Relaxed structures from a DFT study of these cases:
- an O vacancy near the interface of amorphous SiO2 on amorphous InGaZnO4 (model 2)
- an O vacancy with added H and F near the interface of amorphous SiO2 on amorphous InGaZnO4 (model 2)

They can include metastable forms and reference structures, such as a clean host or a free molecule. Learned potentials proposed many of the starting structures, and made any amorphous part.

A periodic cell (FGa20HIn20O149Si35Zn20, charge +2), relaxed in r2SCAN:
246
Lattice="11 0 0 0 11 0 0 0 26.7144" pbc="T T T"
O 4.744 3.201 0.009
In 10.979 9.033 0.026
In 8.431 5.874 0.129
O 3.496 9.047 0.123
Zn 9.023 1.173 0.233
O 7 1.516 0.193
Zn 10.734 3.531 0.588
O 7.224 4.024 0.592
O 6.673 6.952 0.736
Zn 5.877 0.214 0.92
O 6.761 9.519 0.897
O 9.727 10.54 0.976
Ga 2.531 10.503 1.079
Zn 2.658 7.557 1.221
O 9.701 7.783 1.241
Zn 2.358 2.528 1.704
O 3.936 6.229 1.704
O 4.22 0.049 1.755
O 9.582 2.427 1.83
O 1.435 9.161 1.812
O 1.046 4.077 1.989
O 1.615 0.828 2.148
O 9.104 5.338 2.109
In 8.465 9.223 2.22
Zn 10.71 6.586 2.333
Zn 10.57 0.693 2.422
In 7.897 3.447 2.569
In 5.707 6.661 2.575
O 3.464 3.276 3.041
O 1.469 6.826 2.973
In 2.804 5.219 3.162
O 6.619 1.996 3.35
O 7.458 7.639 3.438
Ga 4.57 10.234 3.399
O 8.952 10.776 3.529
O 6.75 5.076 3.627
Ga 1.652 8.587 3.623
In 0.029 3.557 3.709
O 3.554 8.726 3.705
O 6.361 10.163 3.75
Ga 8.496 6 3.82
Zn 4.831 2.358 3.972
Zn 1.934 0.813 4.212
O 0.179 1.616 4.265
O 3.868 0.591 4.445
Ga 7.38 0.636 4.372
O 9.157 4.082 4.388
O 10.041 6.797 4.427
O 4.413 6.219 4.451
O 0.939 9.991 4.629
Zn 10.113 0.085 5.126
O 1.528 4.611 5.062
Zn 6.888 8.672 5.09
Ga 5.75 5.138 5.294
Ga 3.725 7.671 5.479
O 8.632 1.319 5.605
O 4.617 3.602 5.601
O 1.817 7.76 5.571
In 0.284 6.308 6.024
O 5.023 8.972 5.975
Ga 2.781 3.572 6.059
O 6.656 6.748 6.122
O 8.283 9.569 6.12
O 6.17 0.921 6.19
O 2.408 1.753 6.269
In 9.028 3.217 6.346
In 4.297 0.01 6.437
O 7.082 4.249 6.366
Ga 1.103 9.461 6.462
O 10.989 10.948 6.939
Zn 6.099 2.697 7.041
O 9.571 5.314 7.064
O 3.987 6.671 7.142
Zn 7.859 0.384 7.231
Ga 7.759 5.808 7.28
O 2.69 9.855 7.291
Ga 0.914 1.467 7.367
O 10.871 2.971 7.354
Zn 5.598 7.751 7.494
O 10.892 8.316 7.476
Ga 9.09 8.855 7.558
O 2.784 4.042 7.84
O 8.041 2.256 8.087
O 1.08 6.098 8.18
Ga 2.945 5.831 8.357
O 8.273 7.408 8.368
O 4.426 0.558 8.515
Zn 10.913 4.534 8.455
Zn 3.403 2.426 8.782
O 5.404 3.081 8.796
O 8.409 10.144 8.788
O 7.097 5.337 9.033
O 1.696 1.477 9.058
O 5.459 8.754 9.055
Ga 0.654 7.789 9.219
In 3.552 9.668 9.169
O 2.567 7.723 9.676
Ga 8.628 2.696 9.751
Ga 5.637 4.581 9.839
Ga 8.665 6.165 9.8
O 9.508 4.403 10.008
O 3.904 5.438 10.008
Zn 9.872 10.616 10.004
In 5.548 1.265 10.084
O 0.454 9.502 10.098
O 9.998 1.548 10.203
In 7.133 8.986 10.214
O 10.393 6.912 10.283
Ga 0.725 2.107 10.453
O 4.015 2.628 10.832
O 1.217 3.886 10.814
O 7.336 2.049 10.95
O 3.438 10.561 11.043
O 7.866 7.147 11.169
Ga 3.006 4.159 11.337
Ga 3.478 7.147 11.263
O 6.123 10.585 11.319
Zn 10.961 5.256 11.386
O 8.758 9.774 11.544
O 5.965 4.665 11.695
O 5.177 7.79 11.789
In 1.527 10.131 11.779
O 1.016 1.193 11.997
O 2.751 5.786 12.343
In 9.603 7.989 12.327
In 7.67 0.516 12.403
Zn 5.295 3.03 12.478
O 2.696 8.42 12.512
In 4.523 9.669 12.613
In 6.517 6.418 12.666
O 10.802 6.382 12.893
O 3.403 3.413 13.099
Zn 1.412 7.219 13.424
O 0.269 9.186 13.376
O 6.176 1.765 13.546
In 1.816 1.965 13.688
O 8.102 7.302 13.788
O 2.176 10.88 13.95
O 8.878 0.52 14.015
H 9.986 1.858 13.969
F 8.725 4.532 13.961
O 10.504 2.683 14.18
O 5.407 10.427 14.278
In 3.329 5.067 14.354
O 5.237 6.186 14.417
Si 1.006 9.985 14.629
Si 5.497 0.943 14.798
Si 9.502 3.668 15.054
O 4.028 1.599 15.15
O 2.145 6.525 15.218
O 2.017 3.274 15.264
Si 8.191 7.783 15.341
O 9.074 9.126 15.309
Si 9.365 10.713 15.324
O 10.968 10.963 15.373
Si 5.333 7.204 15.724
O 4.076 8.213 15.681
O 1.542 8.964 15.74
O 8.354 2.808 15.763
O 6.665 8.079 15.774
Si 3.261 2.667 16.101
O 10.259 4.614 16.111
O 6.344 1.178 16.161
O 4.221 4.011 16.233
Si 2.573 7.81 16.151
O 8.8 6.716 16.371
O 8.759 0.337 16.672
Si 7.794 1.621 16.728
O 5.23 6.272 17.036
Si 9.584 5.601 17.244
O 2.788 2.004 17.44
Si 4.853 4.801 17.546
O 2.564 7.598 17.729
O 6.119 3.996 18.031
O 7.825 2.156 18.243
O 8.595 4.727 18.16
O 10.625 6.315 18.237
O 0.565 0.852 18.392
Si 1.841 1.828 18.729
Si 7.532 3.667 18.742
O 3.714 4.82 18.661
O 1.301 3.253 19.252
Si 2.619 7.954 19.316
O 9.823 9.789 19.309
Si 10.775 0.088 19.603
O 3.056 9.478 19.591
O 2.853 1.132 19.776
Si 10.89 6.622 19.826
O 1.171 7.593 19.913
O 3.688 7.017 20.061
Si 3.829 5.422 20.18
O 7.452 3.753 20.336
O 9.858 1.173 20.398
O 9.694 7.467 20.526
Si 2.558 10.72 20.514
O 0.133 5.2 20.579
O 0.959 10.596 20.607
Si 1.237 4.013 20.689
O 5.294 5.167 20.728
Si 9.259 9.021 20.672
O 2.667 4.706 21.027
O 7.666 9.078 21.008
Si 6.483 4.39 21.474
Si 9.341 0.63 21.846
O 0.968 2.862 21.791
O 7.72 0.572 21.932
O 9.805 10.027 21.879
O 3.195 10.802 21.967
Si 7.178 10.048 22.247
O 5.803 3.19 22.305
O 5.584 9.92 22.31
O 7.263 5.456 22.361
O 10 1.558 22.985
Si 4.363 10.666 23.053
Si 0.439 2.282 23.2
O 9.589 5.015 23.426
O 8.759 7.43 23.377
O 4.928 1.07 23.617
Si 8.228 5.902 23.574
Si 5.297 2.631 23.71
O 7.785 9.763 23.731
O 1.362 1.23 24.039
O 3.927 3.366 24.233
O 0.46 3.502 24.241
O 0.925 6.022 24.284
O 3.757 9.848 24.295
Si 8.829 8.7 24.381
Si 10.758 4.916 24.509
O 6.462 2.922 24.808
O 3.226 7.295 24.831
O 10.277 9.197 24.817
O 7.559 5.679 24.996
Si 3.964 8.65 25.344
Si 2.033 6.362 25.41
O 5.561 8.388 25.421
Si 1.187 1.264 25.661
Si 3.441 3.526 25.76
O 8.136 8.234 25.803
O 2.698 4.944 25.965
O 10.23 4.936 26.065
O 10.774 1.841 26.208
O 2.374 2.339 26.283
O 1.498 10.797 26.26
Si 6.364 2.98 26.425
Si 6.7 8.291 26.532
O 1.28 7.157 26.604

A periodic cell (FGa20HIn20O149Si35Zn20, charge +2), relaxed in r2SCAN:
246
Lattice="11 0 0 0 11 0 0 0 26.7144" pbc="T T T"
In 10.973 9.023 0.035
In 8.427 5.826 0.112
Zn 9.014 1.159 0.22
O 6.986 1.483 0.18
O 3.524 9.024 0.168
Zn 10.737 3.511 0.578
O 7.237 3.983 0.562
O 6.716 6.923 0.755
Zn 5.864 0.181 0.917
O 6.75 9.489 0.905
O 9.711 10.531 0.974
Ga 2.531 10.49 1.074
Zn 2.646 7.538 1.224
O 9.704 7.783 1.258
Zn 2.36 2.523 1.684
O 3.939 6.211 1.682
O 4.204 0.067 1.764
O 9.579 2.417 1.834
O 1.419 9.163 1.805
O 1.038 4.066 1.979
O 1.586 0.828 2.123
O 9.093 5.319 2.105
In 8.463 9.215 2.228
Zn 10.7 6.563 2.329
Zn 10.549 0.683 2.415
In 7.883 3.435 2.564
In 5.699 6.651 2.57
O 1.468 6.817 2.947
O 3.457 3.263 3.029
In 2.801 5.207 3.143
O 6.603 1.999 3.364
O 7.446 7.637 3.443
Ga 4.55 10.249 3.409
O 8.942 10.787 3.53
O 6.74 5.066 3.624
Ga 1.623 8.576 3.614
In 0.007 3.548 3.694
O 3.527 8.741 3.696
Ga 8.479 5.988 3.814
O 6.341 10.18 3.753
Zn 4.817 2.367 4
Zn 1.912 0.771 4.14
O 0.205 1.625 4.307
Ga 7.367 0.641 4.382
O 9.136 4.059 4.388
O 4.404 6.224 4.421
O 10.031 6.779 4.412
O 3.818 0.601 4.459
O 0.903 9.988 4.609
O 1.495 4.613 5.038
Zn 10.103 0.096 5.131
Zn 6.867 8.667 5.082
Ga 5.728 5.127 5.291
Ga 3.706 7.682 5.445
O 1.786 7.762 5.54
O 8.612 1.299 5.634
O 4.577 3.622 5.595
Ga 2.751 3.624 6.048
In 0.258 6.308 6.023
O 5.015 8.979 5.954
O 6.637 6.718 6.115
O 8.249 9.56 6.122
O 6.137 0.945 6.217
In 4.286 0.006 6.44
In 9.001 3.203 6.355
O 7.043 4.21 6.374
Ga 1.079 9.452 6.443
O 2.481 1.8 6.452
O 10.986 10.945 6.939
O 9.552 5.287 7.053
O 3.956 6.7 7.08
Zn 6.097 2.688 7.175
Zn 7.809 0.364 7.253
Ga 7.733 5.77 7.279
O 2.668 9.854 7.264
Ga 0.89 1.452 7.409
O 10.843 2.946 7.371
Zn 5.578 7.739 7.471
O 10.855 8.314 7.453
Ga 9.045 8.827 7.555
O 2.742 4.115 7.823
O 7.981 2.256 8.119
O 1.057 6.111 8.16
Ga 2.947 5.893 8.347
O 8.236 7.366 8.347
Zn 10.92 4.527 8.44
O 4.39 0.55 8.528
Zn 3.333 2.377 8.503
O 8.375 10.115 8.788
O 5.244 3.048 8.896
O 7.113 5.235 9.025
O 5.434 8.741 9.035
O 1.672 1.482 9.122
In 3.533 9.649 9.143
Ga 0.631 7.786 9.193
O 2.54 7.747 9.627
Ga 8.549 2.711 9.788
Ga 8.634 6.143 9.791
Ga 5.585 4.603 9.873
O 4.034 5.639 9.894
O 9.505 4.388 10.02
Zn 9.828 10.618 10.002
O 0.407 9.494 10.089
O 9.925 1.551 10.22
In 7.075 9.001 10.236
In 5.261 1.261 10.268
O 10.38 6.899 10.261
Ga 0.659 2.08 10.512
O 1.229 3.847 10.812
O 7.249 2.112 11.033
O 3.459 10.631 11.012
O 7.902 7.187 11.147
Ga 3.606 7.094 11.156
O 4.303 2.844 11.303
Zn 10.927 5.198 11.348
O 6.087 10.609 11.33
O 8.742 9.785 11.548
Ga 2.892 3.956 11.662
O 6.165 4.835 11.673
In 1.537 10.123 11.722
O 5.237 7.886 11.779
O 0.918 1.13 12.05
O 3.01 5.727 12.334
In 9.669 7.978 12.257
In 7.656 0.462 12.41
Zn 5.992 3.147 12.424
O 2.712 8.357 12.374
In 6.584 6.562 12.696
In 4.449 9.694 12.658
O 10.845 6.329 12.848
Zn 1.496 7.113 13.313
O 0.299 9.09 13.332
O 2.684 3.423 13.427
O 6.285 1.784 13.636
O 8.161 7.483 13.787
O 2.29 10.72 13.847
In 1.421 1.815 13.92
H 9.755 1.962 13.908
F 8.57 4.698 13.944
O 8.942 0.631 13.964
O 10.306 2.8 14.087
O 5.516 10.424 14.228
In 3.452 5.069 14.375
O 5.321 6.195 14.413
Si 1.088 9.88 14.541
Si 5.588 0.914 14.841
Si 9.36 3.793 15.004
O 0.102 0.009 15.164
O 2.187 6.506 15.168
O 4.146 1.536 15.259
Si 8.226 7.931 15.35
Si 9.478 10.857 15.273
O 9.04 9.317 15.367
O 8.193 2.945 15.697
Si 5.359 7.2 15.734
O 4.094 8.205 15.651
O 1.53 8.925 15.742
O 1.728 2.533 15.766
O 6.686 8.077 15.825
O 10.161 4.678 16.074
Si 2.59 7.78 16.123
O 6.506 1.012 16.181
Si 3.232 2.433 16.245
O 3.98 3.974 16.221
O 8.922 6.898 16.348
O 9.061 0.616 16.622
Si 7.872 1.699 16.702
O 5.171 6.199 16.982
Si 9.529 5.681 17.216
Si 4.727 4.745 17.511
O 2.591 7.574 17.7
O 3.219 1.955 17.762
O 5.987 3.898 17.966
O 8.387 4.894 18.033
O 7.883 2.256 18.205
O 10.601 6.259 18.253
O 0.771 0.816 18.45
Si 7.446 3.742 18.665
O 3.658 4.865 18.679
Si 2.035 1.8 18.861
O 1.42 3.231 19.292
Si 2.623 7.963 19.28
O 9.879 9.799 19.287
O 3.037 9.498 19.533
Si 10.866 0.076 19.601
Si 10.9 6.604 19.824
O 1.179 7.578 19.867
O 2.889 1.123 20.056
O 3.697 7.066 20.062
Si 3.828 5.472 20.189
O 7.423 3.831 20.26
O 9.934 1.17 20.371
O 9.719 7.471 20.521
O 0.158 5.186 20.576
Si 9.295 9.032 20.647
Si 2.563 10.637 20.599
Si 1.287 4.021 20.706
O 5.303 5.231 20.71
O 0.966 10.521 20.662
O 7.698 9.088 20.976
O 2.689 4.759 21.072
Si 6.493 4.448 21.44
Si 9.377 0.638 21.812
O 1.003 2.884 21.814
O 7.755 0.582 21.895
O 9.815 10.03 21.868
O 3.166 10.519 22.06
Si 7.223 10.056 22.225
O 5.826 3.253 22.285
O 7.299 5.499 22.322
O 5.631 9.912 22.316
O 10.019 1.566 22.962
Si 4.401 10.628 23.069
Si 0.454 2.286 23.201
O 9.597 5.008 23.421
O 8.793 7.435 23.383
O 4.887 1.109 23.47
Si 8.246 5.912 23.559
Si 5.292 2.648 23.659
O 7.819 9.774 23.717
O 1.372 1.226 24.035
O 3.93 3.378 24.212
O 0.463 3.494 24.259
O 0.923 6.022 24.275
Si 8.85 8.709 24.382
O 3.897 9.922 24.422
Si 10.763 4.911 24.506
O 6.451 2.873 24.783
O 3.196 7.347 24.811
O 10.294 9.21 24.824
O 7.559 5.676 24.972
Si 2.032 6.378 25.394
O 5.568 8.286 25.449
Si 3.993 8.643 25.384
Si 1.196 1.257 25.656
Si 3.445 3.536 25.74
O 8.151 8.239 25.801
O 2.717 4.963 25.94
O 10.235 4.928 26.063
O 10.777 1.819 26.209
O 1.522 10.791 26.249
O 2.372 2.353 26.272
Si 6.359 2.946 26.399
Si 6.722 8.257 26.542
O 1.276 7.154 26.598
O 4.745 3.199 26.703

A periodic cell (FGa20HIn20O149Si35Zn20), relaxed in r2SCAN:
246
Lattice="11 0 0 0 11 0 0 0 26.7144" pbc="T T T"
In 10.97 9.017 0.052
O 3.447 9.069 0.066
Zn 9.001 1.151 0.239
O 6.97 1.499 0.164
In 8.396 5.881 0.158
Zn 10.681 3.525 0.639
O 7.197 4.013 0.583
O 6.614 6.962 0.727
O 6.736 9.533 0.909
Zn 5.877 0.249 1.022
O 9.714 10.517 0.98
Ga 2.509 10.504 1.091
Zn 2.651 7.553 1.216
O 9.675 7.751 1.235
O 3.915 6.224 1.704
O 4.196 0.018 1.781
O 9.507 2.388 1.799
Zn 2.321 2.519 1.752
O 1.431 9.142 1.806
O 0.989 4.033 2.042
O 9.057 5.314 2.115
O 1.588 0.816 2.157
In 8.442 9.204 2.232
Zn 10.526 0.696 2.45
Zn 10.666 6.559 2.375
In 7.855 3.421 2.584
In 5.676 6.649 2.602
O 1.452 6.804 2.944
O 3.525 3.299 2.962
In 2.795 5.207 3.189
O 6.567 1.95 3.327
O 7.442 7.618 3.431
Ga 4.537 10.219 3.441
O 8.907 10.78 3.518
Ga 1.65 8.548 3.633
O 6.712 5.047 3.65
O 3.55 8.693 3.693
In 0.021 3.553 3.822
Ga 8.455 5.963 3.846
O 6.331 10.153 3.777
Zn 4.789 2.348 4.021
Zn 1.885 0.775 4.257
O 0.123 1.574 4.259
Ga 7.336 0.631 4.405
O 9.095 4.042 4.396
O 10.029 6.738 4.413
O 3.829 0.578 4.477
O 4.398 6.198 4.461
O 0.914 9.954 4.62
Zn 10.037 0.018 5.146
O 1.532 4.59 5.078
Zn 6.872 8.647 5.107
Ga 5.708 5.094 5.338
Ga 3.719 7.641 5.51
O 1.821 7.723 5.546
O 8.588 1.3 5.638
O 4.558 3.575 5.617
O 5.011 8.948 5.99
Ga 2.747 3.546 6.129
In 0.26 6.293 6.057
O 6.659 6.731 6.099
O 8.306 9.549 6.071
O 6.13 0.949 6.255
O 2.333 1.727 6.286
In 8.947 3.209 6.387
In 4.275 0.007 6.488
O 6.997 4.217 6.452
Ga 1.095 9.427 6.458
O 10.942 10.891 6.927
O 9.541 5.287 7.056
O 4.003 6.601 7.152
Zn 7.804 0.39 7.279
Zn 6.069 2.675 7.295
O 10.837 2.977 7.294
Ga 7.76 5.825 7.283
O 2.682 9.801 7.284
Ga 0.818 1.438 7.37
O 10.893 8.247 7.418
Zn 5.601 7.713 7.511
Ga 9.11 8.861 7.529
O 2.81 3.995 7.912
O 8.004 2.268 8.168
O 1.071 6.027 8.159
Ga 2.953 5.806 8.412
O 8.311 7.419 8.362
Zn 10.867 4.482 8.501
O 4.37 0.55 8.571
O 8.445 10.165 8.745
Zn 3.273 2.31 8.824
O 7.107 5.392 9.014
O 1.521 1.414 9.069
O 5.345 3.022 9.085
O 5.484 8.732 9.062
Ga 0.663 7.708 9.188
In 3.558 9.593 9.173
O 2.6 7.582 9.642
Ga 8.681 6.185 9.829
Ga 8.557 2.698 9.862
Ga 5.743 4.615 9.914
Zn 9.949 10.637 9.93
O 9.474 4.397 10.039
O 0.515 9.463 9.963
O 3.974 5.372 10.09
In 7.176 9.04 10.2
O 9.933 1.551 10.328
O 10.436 6.875 10.314
In 5.291 1.179 10.37
Ga 0.694 2.086 10.56
O 3.492 2.315 10.915
O 1.208 3.872 10.867
O 7.257 2.104 11.115
O 3.518 10.501 11.08
O 7.928 7.231 11.179
Ga 3.078 4.119 11.323
Ga 3.487 7.07 11.288
O 6.181 10.524 11.439
Zn 10.947 5.193 11.49
O 8.884 9.818 11.483
O 6.355 4.783 11.675
In 1.529 10.052 11.685
O 5.154 7.734 11.86
O 1.063 1.097 12.053
In 9.681 8.045 12.31
In 7.824 0.464 12.41
O 2.701 5.697 12.369
O 2.65 8.323 12.461
Zn 6.101 3.172 12.619
In 6.646 6.547 12.737
In 4.517 9.587 12.733
O 4.15 3.546 12.956
O 10.741 6.377 12.964
In 2.753 1.76 13.07
Zn 1.415 7.115 13.438
O 0.337 9.249 13.363
O 6.389 1.647 13.681
H 9.957 2.236 13.776
O 10.112 3.205 13.845
O 8.139 7.656 13.826
O 2.504 10.725 13.841
O 9.125 0.665 13.95
F 8.259 4.961 14.156
In 3.514 5.043 14.258
O 5.525 10.322 14.371
O 5.386 6.234 14.473
Si 1.212 10.013 14.544
O 2.247 3.115 14.703
Si 5.68 0.823 14.9
Si 9.211 3.932 14.959
O 4.209 1.504 15.226
O 2.27 6.464 15.198
O 0.246 0.041 15.314
Si 9.628 10.939 15.285
Si 8.26 8.05 15.399
O 9.081 9.425 15.45
O 8.119 2.993 15.673
O 1.649 8.935 15.663
Si 5.436 7.194 15.809
O 4.162 8.183 15.787
Si 3.218 2.61 15.881
O 6.738 8.105 15.951
O 10.058 4.71 16.096
Si 2.632 7.762 16.127
O 4.12 3.979 16.21
O 6.537 1.008 16.276
O 8.997 7.008 16.379
O 9.142 0.725 16.607
Si 7.917 1.748 16.699
O 5.287 6.181 17.068
O 2.474 2.101 17.175
Si 9.49 5.741 17.231
Si 4.784 4.726 17.522
O 2.512 7.555 17.713
O 5.98 3.838 18.067
O 8.309 5.006 18.063
O 7.983 2.326 18.206
O 0.476 0.842 18.347
O 10.582 6.232 18.304
Si 1.754 1.834 18.579
O 3.65 4.812 18.645
Si 7.471 3.775 18.694
O 1.26 3.223 19.24
Si 2.583 7.926 19.287
O 9.826 9.763 19.328
O 2.858 1.099 19.516
O 3.03 9.452 19.549
Si 10.75 0.09 19.588
Si 10.876 6.583 19.865
O 1.146 7.572 19.918
O 3.65 7.001 20.055
Si 3.799 5.405 20.158
O 7.453 3.844 20.3
O 9.828 1.159 20.395
Si 2.573 10.76 20.394
O 0.133 5.169 20.63
O 9.695 7.445 20.575
O 0.977 10.658 20.573
Si 1.23 3.968 20.683
O 5.264 5.171 20.718
Si 9.271 9.004 20.695
O 2.66 4.662 21.017
O 7.676 9.063 21.02
Si 6.468 4.413 21.459
Si 9.333 0.619 21.848
O 0.977 2.809 21.78
O 3.26 10.918 21.827
O 7.712 0.558 21.928
O 9.818 10.023 21.889
Si 7.171 10.036 22.248
O 5.808 3.189 22.28
O 5.578 9.905 22.282
O 7.225 5.471 22.378
O 9.984 1.556 22.981
Si 4.35 10.681 22.984
Si 0.43 2.267 23.199
O 9.555 5.011 23.439
O 8.731 7.43 23.392
O 4.936 1.062 23.585
Si 8.199 5.903 23.594
Si 5.295 2.628 23.689
O 7.778 9.766 23.731
O 1.343 1.218 24.044
O 3.915 3.347 24.209
O 0.445 3.506 24.212
O 3.701 9.83 24.185
O 0.896 6.017 24.281
Si 8.805 8.696 24.404
Si 10.731 4.907 24.52
O 6.457 2.922 24.787
O 3.208 7.3 24.792
O 10.257 9.178 24.835
O 7.532 5.685 25.014
Si 3.927 8.674 25.295
Si 2.023 6.364 25.39
O 5.53 8.441 25.404
Si 1.162 1.269 25.672
Si 3.424 3.515 25.742
O 8.09 8.247 25.811
O 2.699 4.944 25.925
O 10.204 4.918 26.07
O 10.745 1.85 26.194
O 2.35 2.345 26.269
O 1.473 10.804 26.267
Si 6.35 2.969 26.41
Si 6.651 8.313 26.54
O 1.279 7.156 26.585
O 4.73 3.189 26.69

A periodic cell (FGa20HIn20O149Si35Zn20), relaxed in r2SCAN:
246
Lattice="11 0 0 0 11 0 0 0 26.7144" pbc="T T T"
In 10.968 9.028 0.04
O 6.976 1.493 0.144
In 8.422 5.856 0.131
Zn 9.007 1.158 0.233
O 3.511 9.024 0.166
O 7.226 3.998 0.547
Zn 10.713 3.517 0.606
O 6.686 6.942 0.734
O 6.764 9.519 0.884
Zn 5.887 0.22 0.976
O 9.717 10.528 0.967
Ga 2.524 10.498 1.093
Zn 2.64 7.539 1.237
O 9.686 7.77 1.234
Zn 2.345 2.514 1.726
O 3.938 6.205 1.658
O 4.206 0.064 1.757
O 9.537 2.401 1.792
O 1.401 9.166 1.797
O 1.023 4.046 1.996
O 1.595 0.819 2.146
O 9.084 5.314 2.097
In 8.459 9.218 2.235
Zn 10.684 6.572 2.347
Zn 10.546 0.699 2.438
In 7.878 3.433 2.564
In 5.693 6.643 2.568
O 1.474 6.82 2.912
O 3.516 3.287 2.972
In 2.812 5.209 3.143
O 6.602 1.973 3.326
O 7.453 7.624 3.417
Ga 4.559 10.239 3.405
O 8.94 10.799 3.511
O 6.737 5.056 3.62
Ga 1.625 8.578 3.612
O 3.534 8.731 3.646
O 6.36 10.174 3.712
In 0.033 3.573 3.759
Ga 8.476 5.976 3.822
Zn 4.823 2.363 3.994
Zn 1.913 0.803 4.228
O 0.162 1.613 4.261
O 3.85 0.595 4.449
Ga 7.366 0.641 4.391
O 9.125 4.061 4.38
O 4.422 6.221 4.395
O 10.045 6.766 4.385
O 0.9 9.995 4.606
O 1.534 4.622 5.026
Zn 10.086 0.056 5.139
Zn 6.888 8.655 5.063
Ga 5.729 5.126 5.304
Ga 3.722 7.677 5.421
O 1.811 7.761 5.492
O 8.631 1.306 5.627
O 4.586 3.608 5.581
O 5.04 8.97 5.899
In 0.276 6.32 6.024
O 8.324 9.535 6.03
Ga 2.768 3.604 6.055
O 6.668 6.722 6.105
O 6.178 0.935 6.202
O 2.397 1.781 6.293
In 8.999 3.217 6.361
O 7.035 4.211 6.388
Ga 1.096 9.451 6.435
In 4.323 10.995 6.436
O 9.569 5.304 7.05
O 4.001 6.658 7.025
O 10.993 10.936 6.957
Zn 6.105 2.677 7.21
O 2.707 9.818 7.21
Zn 7.852 0.383 7.256
O 10.852 2.96 7.34
Ga 7.757 5.781 7.283
Ga 0.9 1.467 7.375
O 10.893 8.281 7.411
Zn 5.576 7.753 7.458
Ga 9.084 8.807 7.487
O 2.791 4.08 7.83
O 8.011 2.27 8.125
O 1.118 6.093 8.114
Ga 3.013 5.884 8.345
Zn 10.985 4.522 8.439
O 8.26 7.396 8.365
O 4.344 0.594 8.491
Zn 3.363 2.405 8.633
O 8.48 10.138 8.698
O 5.304 3.03 8.96
O 7.241 5.195 9.027
O 5.481 8.831 8.974
O 1.645 1.509 9.093
In 3.507 9.644 9.128
Ga 0.735 7.765 9.172
O 2.639 7.664 9.577
Ga 8.573 2.764 9.785
O 4.164 5.658 9.835
Ga 8.749 6.143 9.785
Zn 10.088 10.54 9.752
Ga 5.687 4.62 9.859
O 0.738 9.553 9.935
O 9.606 4.378 10.02
In 7.193 8.949 10.145
In 5.308 1.149 10.275
O 9.861 1.476 10.294
O 10.483 6.911 10.254
Ga 0.627 2.07 10.507
O 1.274 3.811 10.81
O 3.635 10.659 10.997
O 7.321 2.177 11.103
Ga 3.697 7.064 11.133
O 7.989 7.146 11.152
O 9.067 9.693 11.347
O 6.378 10.594 11.314
O 4.284 2.698 11.371
Zn 10.994 5.141 11.409
Ga 2.909 3.864 11.729
O 6.196 4.816 11.665
O 5.347 7.85 11.728
In 1.685 10.176 11.754
In 8.22 0.479 12.037
O 0.935 1.125 12.018
Zn 5.971 3.08 12.336
O 3.065 5.69 12.288
In 9.75 7.921 12.262
O 2.842 8.384 12.336
In 4.69 9.692 12.566
In 6.657 6.52 12.697
O 10.925 6.3 12.874
Zn 1.554 7.198 13.262
O 0.391 9.032 13.34
O 2.643 3.425 13.508
O 8.191 7.53 13.786
In 1.161 1.931 13.934
O 10.353 2.999 13.926
O 2.234 10.822 13.861
O 8.49 0.412 14.035
F 8.471 4.757 14.045
O 6.142 2.344 14.101
O 5.499 10.702 14.129
In 3.43 5.124 14.351
O 5.309 6.249 14.411
Si 1.065 9.949 14.53
H 6.962 2.669 14.562
Si 9.417 3.774 14.922
O 10.955 0.05 14.996
Si 5.51 1.027 14.982
O 2.2 6.62 15.149
Si 9.351 10.819 15.229
O 4.042 1.499 15.423
Si 8.239 7.921 15.361
O 9.128 9.245 15.5
O 8.199 2.886 15.614
Si 5.356 7.233 15.734
O 4.121 8.281 15.7
O 1.605 2.524 15.832
O 6.692 8.105 15.823
O 1.544 9.068 15.792
O 10.101 4.596 16.145
Si 2.589 7.886 16.11
O 3.889 4.014 16.235
O 6.467 1.06 16.297
Si 3.107 2.48 16.28
O 8.868 6.832 16.343
O 9.039 0.58 16.624
Si 7.897 1.696 16.71
O 5.165 6.214 16.98
Si 9.483 5.643 17.225
Si 4.688 4.763 17.494
O 2.571 7.622 17.689
O 3.148 2.066 17.824
O 5.941 3.883 17.938
O 8.318 4.945 18.095
O 7.933 2.309 18.193
O 10.555 6.244 18.266
O 0.71 0.874 18.475
Si 7.393 3.757 18.657
O 3.654 4.906 18.699
Si 1.963 1.869 18.894
O 1.337 3.292 19.331
Si 2.58 8.008 19.26
O 9.823 9.847 19.296
O 2.99 9.547 19.525
Si 10.816 0.117 19.613
Si 10.858 6.639 19.815
O 1.129 7.626 19.838
O 2.811 1.176 20.091
O 3.643 7.117 20.071
Si 3.799 5.524 20.199
O 7.328 3.811 20.256
O 9.892 1.205 20.404
O 9.677 7.511 20.511
O 0.128 5.254 20.627
Si 9.253 9.067 20.649
Si 2.512 10.675 20.599
Si 1.246 4.081 20.743
O 0.916 10.541 20.666
O 5.269 5.309 20.754
O 7.657 9.126 20.984
O 2.663 4.804 21.084
Si 6.442 4.463 21.445
Si 9.348 0.663 21.843
O 0.969 2.934 21.845
O 7.725 0.61 21.932
O 9.778 10.053 21.881
O 3.136 10.534 22.05
Si 7.193 10.079 22.247
O 5.75 3.273 22.277
O 7.302 5.47 22.327
O 5.602 9.935 22.333
O 10.002 1.585 22.989
Si 4.359 10.643 23.074
Si 0.439 2.308 23.228
O 9.605 5.024 23.428
O 8.763 7.442 23.365
O 4.843 1.125 23.474
Si 8.242 5.91 23.563
Si 5.248 2.665 23.664
O 7.803 9.781 23.725
O 1.364 1.239 24.038
O 3.892 3.395 24.218
O 0.457 3.509 24.287
O 0.927 6.031 24.272
Si 8.838 8.706 24.379
O 3.85 9.925 24.413
Si 10.761 4.929 24.526
O 6.426 2.895 24.763
O 3.208 7.344 24.804
O 10.288 9.194 24.813
O 7.563 5.677 24.976
Si 2.034 6.39 25.396
O 5.565 8.331 25.43
Si 3.981 8.653 25.387
Si 1.193 1.266 25.668
Si 3.426 3.545 25.756
O 8.137 8.236 25.789
O 2.703 4.974 25.948
O 10.232 4.948 26.075
O 10.772 1.826 26.202
O 1.525 10.799 26.249
O 2.365 2.359 26.275
Si 6.353 2.961 26.387
Si 6.711 8.283 26.537
O 1.276 7.177 26.583
O 4.74 3.21 26.691
